Relaxed surfaces of AlSi7NC7 (R3m)

Miller indices refer to the conventional cell with roughly a = 6.2 Å, c = 15.1 Å. A slab's termination, or an adsorbate's site, needn't be the most stable one. Unless it was free, the lattice is the bulk crystal's, which may come from another functional.

A (11-20) slab (4 Al, 28 C, 4 N and 28 Si atoms), relaxed in r2SCAN with the first 32 atoms held:
64
Lattice="6.1658 0 0 -0.0057 8.7218 0 0 0 24.7637" pbc="T T F"
C -0.005 7.597 10.044
Si 1.563 2.201 10.087
Si 4.597 2.17 10.105
C 3.08 3.236 10.141
C 6.155 3.267 10.096
Si 1.511 6.531 10.081
Si 4.643 6.562 10.099
C 3.069 7.627 10.09
Si 3.112 0.012 11.635
N 1.59 1.125 11.635
C 4.575 1.124 11.635
Si 3.066 4.334 11.635
Si 0.002 4.364 11.635
C 1.535 5.449 11.635
C 4.615 5.442 11.635
Al 6.151 8.715 11.635
C 3.08 3.236 13.129
Si 1.563 2.201 13.183
Si 4.597 2.17 13.166
C 6.155 3.267 13.174
Si 1.511 6.531 13.189
Si 4.643 6.562 13.171
C -0.005 7.597 13.226
C 3.069 7.627 13.181
Si 3.088 0.003 14.719
C 1.535 1.081 14.719
C 4.621 1.088 14.719
Si 0.026 4.373 14.719
Al 3.071 4.354 14.719
C 1.489 5.485 14.719
N 4.67 5.486 14.719
Si 6.146 8.695 14.719
C 3.084 3.162 6.868
C -0.003 7.599 6.977
C 6.142 3.244 7.06
C 3.086 7.53 7.059
Si 1.543 2.393 7.225
Si 4.602 2.354 7.222
Si 1.517 6.723 7.25
Si 4.647 6.75 7.254
C 4.621 1.047 8.532
C 1.538 1.052 8.541
Al 3.081 4.339 8.456
Si 0.01 4.355 8.506
C 1.48 5.445 8.528
Si 3.08 8.706 8.498
Si 6.153 8.698 8.502
N 4.679 5.463 8.551
C 6.157 7.582 16.238
Si 1.546 2.162 16.289
C 6.156 3.22 16.297
Si 1.507 6.537 16.288
Si 4.642 6.563 16.321
C 3.072 7.599 16.272
Si 4.603 2.14 16.367
C 3.072 3.186 16.368
Si 3.11 0.236 17.543
Si 3.061 4.557 17.541
N 1.597 1.015 17.643
Si 6.162 4.576 17.554
Al 6.159 0.136 17.672
C 4.61 5.413 17.732
C 1.529 5.429 17.789
C 4.571 1.109 17.902

A (11-20) slab (4 Al, 28 C, 4 N and 28 Si atoms), relaxed in r2SCAN:
64
Lattice="6.1658 0 0 -0.0057 8.7218 0 0 0 26.2694" pbc="T T F"
C 3.1 3.205 6.979
C 0.055 3.119 7.107
Si 1.606 2.316 7.189
Si 4.631 2.381 7.18
N 1.648 0.67 7.908
C 4.599 0.953 8.331
Si 3.057 4.524 8.324
Si 0.022 4.511 8.37
C 1.534 5.495 8.499
C 4.621 5.451 8.538
Al 0.039 8.599 8.475
Si 3.082 8.718 8.587
C 3.068 3.201 9.894
Si 4.641 6.542 9.946
Si 4.602 2.163 10.033
Si 1.502 6.484 10.002
C 3.048 7.62 10.05
C 6.108 3.297 10.051
C 0.002 7.593 10.091
Si 1.526 2.416 10.32
Si 3.072 0.008 11.587
C 1.52 1.091 11.618
C 4.609 1.08 11.572
Al 3.072 4.37 11.558
Si 6.151 4.402 11.603
C 1.474 5.482 11.596
N 4.651 5.503 11.603
Si 6.137 8.693 11.586
Si 1.501 6.532 13.118
Si 4.625 6.575 13.096
C 3.051 7.636 13.117
C 6.152 7.606 13.094
Si 1.544 2.214 13.174
Si 4.587 2.171 13.151
C 3.072 3.245 13.175
C 6.137 3.275 13.153
Si 3.071 0.042 14.666
Al 6.158 0.009 14.712
N 1.571 1.142 14.666
C 4.56 1.121 14.673
Si 3.057 4.332 14.683
Si 6.152 4.369 14.682
C 1.523 5.441 14.697
C 4.6 5.452 14.651
Si 4.606 6.777 15.949
C 3.088 3.232 16.178
C 6.134 3.259 16.219
Si 1.516 6.524 16.236
C 3.023 7.658 16.218
Si 4.588 2.123 16.267
Si 1.561 2.181 16.324
C 6.148 7.562 16.376
C 1.541 1.09 17.731
Si 0.002 4.357 17.683
C 4.619 1.134 17.771
Al 3.125 4.238 17.794
Si 3.108 0.15 17.899
Si 6.142 0.163 17.945
C 1.513 5.314 17.939
N 4.728 5.031 18.361
Si 1.545 6.742 19.089
Si 4.686 6.676 19.081
C 3.135 7.48 19.162
C 0.015 7.566 19.29

A (0001) slab (3 Al, 21 C, 3 N and 21 Si atoms), relaxed in r2SCAN with the first 16 atoms held:
48
Lattice="6.1686 0 0 -3.0843 5.3422 0 0 0 27.1305" pbc="T T F"
C 1.539 0.888 11.993
C 4.63 0.888 11.993
C 3.084 3.565 11.993
N 0 3.561 12.063
Si 0 0 12.638
Si 3.084 0.007 12.663
Si 1.548 2.668 12.663
Si 4.62 2.668 12.663
C 0 0 14.516
C -1.494 2.699 14.499
C 1.494 2.699 14.499
C 0 5.286 14.499
Si 0 1.794 15.121
Al 3.084 1.781 15.137
Si -1.531 4.445 15.121
Si 1.531 4.445 15.121
N 0 0 7.098
C -1.53 2.678 7.168
C 1.53 2.678 7.168
C 0 5.328 7.168
Si 3.084 1.781 7.462
Si 0 1.724 7.579
Si -1.591 4.48 7.579
Si 1.591 4.48 7.579
C 0 1.725 9.486
C 3.084 1.781 9.502
C -1.591 4.48 9.486
C 1.591 4.48 9.486
Si 1.52 0.878 10.066
Si 4.648 0.878 10.066
Al 0 3.561 10.078
Si 3.084 3.587 10.066
C 0 1.769 17.036
C -1.552 4.457 17.036
C 1.552 4.457 17.036
N 3.084 1.781 17.163
Si 0 3.561 17.598
Si 1.541 0.89 17.724
Si 4.627 0.89 17.724
Si 3.084 3.562 17.724
C 0 3.561 19.417
C 1.6 0.924 19.616
C 4.568 0.924 19.616
C 3.084 3.494 19.616
Al 0 0 20.075
Si -1.486 2.703 20.147
Si 1.486 2.703 20.147
Si 0 5.278 20.147

A (10-14) slab (4 Al, 28 C, 4 N and 28 Si atoms), relaxed in r2SCAN with the first 32 atoms held:
64
Lattice="6.1686 0 0 0 8.7218 0 0 0 24.7736" pbc="T T F"
Si 0 4.332 10.043
Al 3.084 4.352 10.048
C 1.546 7.625 10.048
C 4.623 7.625 10.048
Si 0 0.01 10.086
Si 3.084 0.001 10.062
C 1.494 3.234 10.057
C 4.675 3.234 10.057
C 0 1.121 11.55
C 3.084 1.085 11.596
Si 1.531 2.167 11.573
Si 4.638 2.167 11.573
C 0 5.439 11.593
N 3.084 5.483 11.648
Si 1.536 6.559 11.622
Si 4.633 6.559 11.622
C 1.539 3.263 13.131
C 4.63 3.263 13.131
Si 0 4.36 13.145
C 1.591 7.593 13.14
C 4.578 7.593 13.14
Al 0 8.711 13.131
Si 3.084 8.691 13.126
Si 3.084 4.369 13.169
C 3.084 5.48 14.633
N 0 1.12 14.731
C 3.084 1.076 14.676
Si 1.548 2.196 14.705
Si 4.62 2.196 14.705
C 0 5.444 14.679
Si 1.554 6.526 14.656
Si 4.615 6.526 14.656
C 1.527 3.244 7.026
C 4.642 3.244 7.026
C 1.576 7.7 6.953
C 4.593 7.7 6.953
Al 0 8.663 7.061
Si 0 4.137 7.23
Si 3.084 4.116 7.243
Si 3.084 8.521 7.199
C 3.084 5.52 8.395
Si 1.546 6.569 8.382
Si 4.622 6.569 8.382
C 3.084 1.111 8.522
Si 1.536 2.181 8.52
Si 4.633 2.181 8.52
C 0 5.492 8.47
N 0 1.135 8.586
C 1.544 7.674 16.201
C 4.624 7.674 16.201
Si 0 0.007 16.292
Si 3.084 0.019 16.26
C 1.485 3.246 16.278
C 4.683 3.246 16.278
Si 0 4.348 16.272
Al 3.084 4.353 16.261
Si 1.53 1.918 17.53
Si 4.639 1.918 17.53
Si 1.535 6.389 17.506
Si 4.634 6.389 17.506
N 3.084 5.678 17.71
C 0 1.043 17.793
C 3.084 1.091 17.766
C 0 5.515 17.761

A (10-11) slab (3 Al, 21 C, 3 N and 21 Si atoms), relaxed in r2SCAN with the first 16 atoms held:
48
Lattice="6.1658 0 0 -3.0801 5.3414 0 0 0 27.1757" pbc="T T F"
Si 6.164 0.001 12.014
Si -1.511 2.667 11.996
Si 1.523 2.682 12.028
Si 0.02 5.318 11.996
C 1.551 0.881 12.636
C 4.631 0.887 12.64
C 0.005 3.559 12.582
C 3.097 3.558 12.636
Si 1.523 0.908 14.537
Si 4.655 0.873 14.533
Al 0.015 3.553 14.526
Si 3.06 3.568 14.537
C 0.005 1.722 15.179
C 3.097 1.773 15.16
N -1.584 4.477 15.179
C 1.597 4.477 15.179
Si 0.045 3.536 6.742
Si 4.692 0.851 6.809
Si 1.542 0.894 7.295
Si 3.082 3.559 7.295
C 3.112 1.764 7.363
C -1.51 4.434 7.522
C 0.021 1.794 7.611
C 1.542 4.427 7.611
Si -0.009 1.785 9.499
Al 3.093 1.775 9.471
Si -1.509 4.434 9.514
Si 1.535 4.458 9.499
C -1.488 2.692 10.113
C -3.067 5.334 10.125
C 0.01 5.286 10.113
N 1.5 2.695 10.16
Si 3.074 1.786 17.044
Si -0.003 1.771 17.059
Si -1.546 4.455 17.084
Si 1.55 4.46 17.059
C 3.076 0.007 17.631
C 1.528 2.679 17.604
C 4.616 2.674 17.631
C -3.066 5.333 17.67
Si 1.459 2.719 19.519
Si 3.051 0.067 19.596
Si 4.552 2.665 19.596
Al 6.006 0.092 19.942
C 1.515 0.974 19.984
C 2.999 3.543 19.984
C -0.074 3.605 19.987
N 4.438 0.998 20.081

A (21-31) slab (6 Al, 42 C, 6 N and 42 Si atoms), relaxed in r2SCAN with the first 32 atoms held:
96
Lattice="6.1658 0 0 3.0744 13.4413 0 0 0 25.2306" pbc="T T F"
Si 1.511 5.298 10.963
Si 4.643 5.324 10.987
Al 3.065 12.019 10.975
Si 6.186 12.037 10.979
C 6.16 6.344 11.171
C 3.069 6.363 11.222
N 4.664 13.121 11.234
C 7.649 13.12 11.234
Si 3.066 2.803 11.971
Si 6.168 2.832 11.978
Si 4.591 9.537 11.986
Si 7.723 9.571 11.976
C 1.535 3.888 12.227
C 4.615 3.882 12.225
C 6.149 10.606 12.23
C 3.075 10.566 12.267
Si 4.597 0.346 12.964
Si 1.563 0.371 12.988
Si 3.106 7.085 12.98
Al 6.151 7.067 12.976
C 3.08 1.391 13.173
C 6.155 1.411 13.224
C 4.569 8.168 13.236
N 7.75 8.168 13.236
Si 1.511 4.585 13.987
Si 4.643 4.619 13.977
Si 3.06 11.292 13.972
Si 6.162 11.321 13.979
C 3.069 5.654 14.231
C 4.609 12.371 14.227
C 7.695 12.377 14.228
C 6.16 5.614 14.268
C 3.075 2.757 7.054
C 4.545 9.621 7.143
Si 4.601 1.929 7.223
Al 6.135 8.639 7.155
Si 1.533 1.961 7.251
C 6.14 2.811 7.274
Si 3.086 8.692 7.315
N 7.738 9.463 7.389
Si 4.627 5.908 7.823
Si 6.142 12.693 7.923
C 4.602 0.307 8.134
C 1.527 0.311 8.171
C 3.079 7.036 8.163
C 6.134 6.992 8.155
Si 1.509 6.119 8.257
Si 3.054 12.829 8.257
Al 3.102 3.554 8.876
Si 6.155 3.571 8.948
Si 4.604 10.262 8.878
Si 7.682 10.26 8.977
C 3.059 11.276 9.123
C 1.497 4.615 9.211
C 6.139 11.315 9.21
N 4.673 4.632 9.251
Si 1.554 1.084 10.018
Si 4.595 1.072 10.032
Si 3.084 7.79 10.007
Si 6.144 7.758 9.982
C 3.073 2.091 10.218
C 6.153 2.133 10.226
C 7.693 8.843 10.241
C 4.617 8.855 10.191
Al 3.121 2.179 14.997
Si 6.16 2.21 14.96
N 4.7 3.161 14.979
Si 4.589 8.857 14.985
Si 7.683 8.857 14.98
C 3.02 9.902 15.199
C 6.136 9.886 15.172
C 1.489 3.256 15.28
Si 3.096 6.344 16.018
Si 6.156 6.334 16.008
Si 4.66 13.038 16.038
Si 7.736 13.074 15.983
C 6.186 0.678 16.243
C 4.628 7.4 16.205
C 7.71 7.404 16.192
C 3.126 0.604 16.335
Si 6.161 10.624 16.979
C 7.76 11.536 16.977
Si 1.536 3.971 17.093
N 4.763 11.656 17.104
C 3.082 4.976 17.223
C 6.176 5.007 17.273
Al 3.237 10.7 17.451
Si 4.625 4.232 17.713
Si 3.098 1.716 17.762
Si 6.18 1.742 17.755
Si 4.652 8.331 17.793
Si 7.758 8.4 17.769
C 6.194 9.174 18.114
C 1.558 2.467 18.183
C 4.638 2.492 18.208
C 3.139 8.999 18.363

A (20-25) slab (6 Al, 42 C, 6 N and 42 Si atoms), relaxed in r2SCAN with the first 32 atoms held:
96
Lattice="6.1686 0 0 -3.0843 13.439 0 0 0 25.1778" pbc="T T F"
Si 0 2.134 10.983
Si 3.084 2.12 10.962
Si -1.536 8.86 10.975
Si 1.536 8.86 10.975
C 1.546 1.049 11.2
C 4.623 1.049 11.2
C 0 7.764 11.204
N 3.084 7.819 11.247
Si 1.531 4.575 11.935
Si 4.638 4.575 11.935
Si 3.084 11.281 11.95
Al 0 11.302 11.95
C 3.084 3.527 12.206
C 0 3.551 12.153
C -1.591 10.215 12.216
C 1.591 10.215 12.216
Si 1.536 0.371 12.976
Si 4.633 0.371 12.976
Si 0 7.07 12.962
Si 3.084 7.084 12.984
C 1.539 5.998 13.201
C 4.63 5.998 13.201
C 3.084 12.714 13.205
N 0 12.769 13.248
Si -1.554 9.525 13.936
Si 1.554 9.525 13.936
Al 0 2.812 13.951
Si 3.084 2.792 13.951
C 1.591 1.726 14.216
C 4.578 1.726 14.216
C 0 8.477 14.207
C 3.084 8.501 14.153
Si -1.471 12.194 6.992
Si 1.471 12.194 6.992
C 1.528 4.562 7.21
C 4.64 4.562 7.21
Si 0 5.449 7.19
Si 3.084 5.423 7.21
C 3.084 11.374 7.188
N 0 11.25 7.369
C 3.084 7.153 7.916
Al 0 1.375 8.048
C 0 7.114 8.034
C 1.599 0.341 8.056
C 4.57 0.341 8.056
Si -1.546 8.081 8.091
Si 1.546 8.081 8.091
Si 3.084 1.309 8.195
Si 1.542 3.907 8.927
Si 4.627 3.907 8.927
Si 3.084 10.629 8.858
Si 0 10.599 8.975
N 0 2.848 9.216
C 3.084 2.826 9.197
C -1.557 9.539 9.199
C 1.557 9.539 9.199
Si -1.535 13.063 9.937
Si 1.535 13.063 9.937
Si 0 6.313 10.002
Al 3.084 6.366 9.964
C 0 12.051 10.122
C 1.497 5.264 10.181
C 4.672 5.264 10.181
C 3.084 12.015 10.159
Si 3.084 11.987 14.949
N 0 4.374 14.998
Si 1.505 5.254 14.962
Si 4.664 5.254 14.962
Si 0 12.008 14.991
C 3.084 4.191 15.209
C -1.536 10.957 15.168
C 1.536 10.957 15.168
Si 1.55 1.05 15.978
Si 4.619 1.05 15.978
Si 0 7.725 15.995
Al 3.084 7.769 16.023
C 0 0.008 16.174
C -1.481 6.656 16.244
C 1.481 6.656 16.244
C 0 13.438 16.173
C 0 9.24 17.043
Si -1.597 10.181 17.038
Si 1.597 10.181 17.038
Si 3.084 3.422 17.06
N 3.084 9.291 17.083
C 1.546 2.412 17.201
C 4.623 2.412 17.201
Si 0 3.154 17.702
Si 1.517 5.626 17.737
Si 4.652 5.626 17.737
Si 3.084 12.46 17.708
Al 0 12.533 17.924
C 3.084 4.917 18.151
C -1.622 11.637 18.169
C 1.622 11.637 18.169
C 0 4.865 18.282

A (11-20) slab (8 Al, 56 C, 8 N and 56 Si atoms), relaxed in r2SCAN:
128
Lattice="6.1658 0 0 -0.0113 17.4435 0 0 0 26.2573" pbc="T T F"
C 4.567 1.03 6.855
C 1.522 5.427 6.939
C 4.603 5.445 6.965
Al 6.159 0.114 7.1
Si 3.111 0.187 7.222
N 1.6 0.939 7.161
Si 3.054 4.605 7.204
Si 6.153 4.625 7.206
Si 4.603 7.049 7.817
C 3.081 3.182 8.349
Si 4.601 2.148 8.351
C 6.142 3.212 8.429
Si 1.507 6.64 8.353
C 6.156 7.714 8.408
C 3.08 11.937 8.385
C 3.078 16.185 8.442
C 6.148 16.154 8.437
Si 1.547 2.184 8.461
C 3.055 7.662 8.462
C 6.141 12.025 8.568
Si 4.634 15.169 8.632
Si 1.537 11.134 8.746
Si 4.602 11.107 8.74
Si 1.513 15.305 8.78
C 1.475 5.505 9.944
C 1.539 1.047 10.04
C 4.625 1.047 9.985
Al 3.096 4.379 10.007
Si 6.16 4.389 10.05
Si 3.084 8.706 9.952
Si 6.138 8.698 9.95
C 1.528 9.796 10.047
C 4.611 9.805 10.04
Al 3.082 13.024 10.03
Si 0.009 13.051 10.078
C 1.493 14.15 10.12
N 4.663 14.175 10.119
Si 3.081 17.43 10.105
Si 6.144 17.401 10.082
N 4.695 5.3 10.239
Si 1.513 6.528 11.479
Si 4.65 6.495 11.504
C 3.079 7.609 11.534
C 6.154 7.585 11.469
C -0.007 16.28 11.543
Si 1.565 2.159 11.592
Si 4.606 2.151 11.576
C 0.016 3.2 11.566
C 3.07 3.186 11.592
Si 1.557 10.896 11.607
Si 4.594 10.88 11.633
C 6.152 11.975 11.64
C 3.067 16.316 11.609
C 3.074 11.945 11.662
Si 1.518 15.222 11.667
Si 4.634 15.248 11.662
N 1.596 1.078 13.14
C 4.577 1.091 13.111
Si -0.001 4.337 13.077
Si 3.074 4.313 13.082
C 1.536 5.427 13.061
C 4.619 5.424 13.112
Si 3.11 8.7 13.07
Al 6.152 8.68 13.073
N 1.59 9.8 13.118
C 4.571 9.812 13.146
C 4.613 14.146 13.145
Si 3.068 13.035 13.175
Si -0.007 13.059 13.18
C 1.53 14.149 13.196
Si 3.104 17.422 13.187
Al 6.146 17.401 13.185
Si 1.562 2.175 14.65
Si 4.6 2.158 14.624
C 3.08 3.223 14.596
C 6.157 3.253 14.617
Si 1.523 6.5 14.59
Si 4.639 6.526 14.595
C 3.073 7.594 14.648
C -0.002 7.558 14.714
Si 1.559 10.881 14.665
Si 4.6 10.872 14.681
C 0.011 11.922 14.692
C 3.064 11.908 14.665
C 3.074 16.331 14.723
Si 4.645 15.217 14.754
Si 1.508 15.25 14.778
C 6.148 16.307 14.788
N 4.689 14.022 16.018
C 1.498 5.428 16.138
N 4.669 5.453 16.138
C 1.533 1.074 16.21
C 4.617 1.084 16.217
Si 0.015 4.329 16.179
Al 3.087 4.303 16.227
Si 3.087 8.708 16.152
Si 6.149 8.679 16.175
C 1.533 9.769 16.217
Al 3.091 13.101 16.25
Si 6.155 13.111 16.208
C 4.619 9.768 16.272
C 1.469 14.227 16.314
Si 3.078 17.428 16.305
Si 6.132 17.42 16.307
Si 1.543 2.412 17.511
Si 4.608 2.386 17.517
Si 1.519 6.583 17.478
Si 4.64 6.447 17.625
C 6.147 3.303 17.69
C 6.154 7.432 17.82
C 3.084 7.463 17.816
Si 1.542 10.905 17.797
C 6.136 11.933 17.828
C 3.049 16.384 17.796
C 6.151 16.436 17.849
C 3.085 3.215 17.872
Si 4.595 10.87 17.906
C 3.076 11.904 17.908
Si 1.501 15.362 17.904
Si 4.597 15.771 18.44
Si 3.105 8.908 19.035
N 1.595 9.661 19.097
Si 3.048 13.327 19.053
Si 6.147 13.347 19.051
Al 6.153 8.836 19.157
C 1.516 14.148 19.318
C 4.597 14.167 19.292
C 4.561 9.751 19.402

A (01-12) slab (6 Al, 42 C, 6 N and 42 Si atoms), relaxed in r2SCAN with the first 40 atoms held:
96
Lattice="8.7218 0 0 0.004 8.7218 0 0 0 27.0333" pbc="T T F"
C 5.492 1.119 11.321
C 7.605 3.23 11.321
C 1.133 5.48 11.321
C 3.246 7.591 11.321
C 1.1 1.076 11.352
C 3.286 3.261 11.352
C 5.463 5.437 11.352
C 7.649 7.622 11.352
Si 6.559 2.164 12.419
Al 0.015 4.348 12.439
Si 4.365 4.358 12.449
Si 2.2 6.525 12.419
Si 0.007 8.719 12.449
Al 4.377 8.709 12.439
Si 2.167 2.195 12.458
Si 6.53 6.556 12.458
C 7.64 1.082 13.534
C 5.463 3.26 13.527
C 3.282 5.443 13.534
C 1.104 7.621 13.527
N 3.243 1.118 13.571
C 1.133 3.229 13.57
N 7.606 5.479 13.571
C 5.496 7.59 13.57
Si 2.167 0.005 14.647
Si 0.035 2.163 14.616
Si 4.357 2.194 14.647
Si 2.2 4.327 14.616
Si 6.53 4.366 14.647
Si 4.398 6.524 14.616
Si 8.72 6.555 14.647
Si 6.563 8.688 14.616
C 1.133 1.117 15.682
C 5.463 1.074 15.712
C 3.246 3.228 15.682
C 7.649 3.259 15.712
C 1.104 5.435 15.712
C 5.496 5.478 15.682
C 3.29 7.62 15.712
C 7.609 7.589 15.682
C 4.751 6.007 7.233
C 7.079 8.334 7.233
C 6.115 0.578 7.301
C 3.786 6.968 7.301
Al 0.161 0.236 7.958
Si 2.177 2.184 8.012
Al 4.127 4.2 7.958
Si 6.414 6.672 8.03
Si 6.749 2.221 8.119
Si 0.03 4.333 8.11
Si 2.143 6.335 8.118
Si 4.463 8.624 8.098
C 3.317 1.045 9.105
C 5.486 3.226 9.074
C 7.587 5.498 9.069
C 1.138 7.598 9.074
C 1.101 3.261 9.242
N 7.715 1.16 9.324
N 3.203 5.368 9.324
C 5.462 7.624 9.331
Si 4.406 2.146 10.2
Si 6.54 4.341 10.193
Si 0.023 6.545 10.193
Si 2.218 8.678 10.2
Si 6.569 0.03 10.313
Si 0.027 2.211 10.326
Si 2.151 4.335 10.326
Si 4.334 6.514 10.313
Al 4.411 4.313 16.743
Si 2.213 6.511 16.748
Al 8.705 0.017 16.78
Si 2.18 2.15 16.808
Si 6.501 2.222 16.751
Si 0.024 4.373 16.846
Si 6.574 6.543 16.808
Si 4.353 8.7 16.846
N 7.499 1.224 17.816
N 3.315 5.409 17.786
C 1.166 7.559 17.777
C 5.503 3.22 17.924
C 3.233 1.034 17.989
C 1.101 3.263 17.991
C 7.69 5.489 17.99
C 5.463 7.622 17.991
Si 6.452 0.221 19.016
Si 4.373 2.191 18.971
Si 8.501 2.27 19.016
Si 2.406 4.29 18.986
Si 6.533 4.35 18.972
Si 4.435 6.317 18.986
Si 0.147 6.64 19.003
Si 2.086 8.577 19.002
C 0.41 0.559 19.739
C 8.167 8.312 19.739
C 1.807 5.949 19.831
C 2.776 6.918 19.83
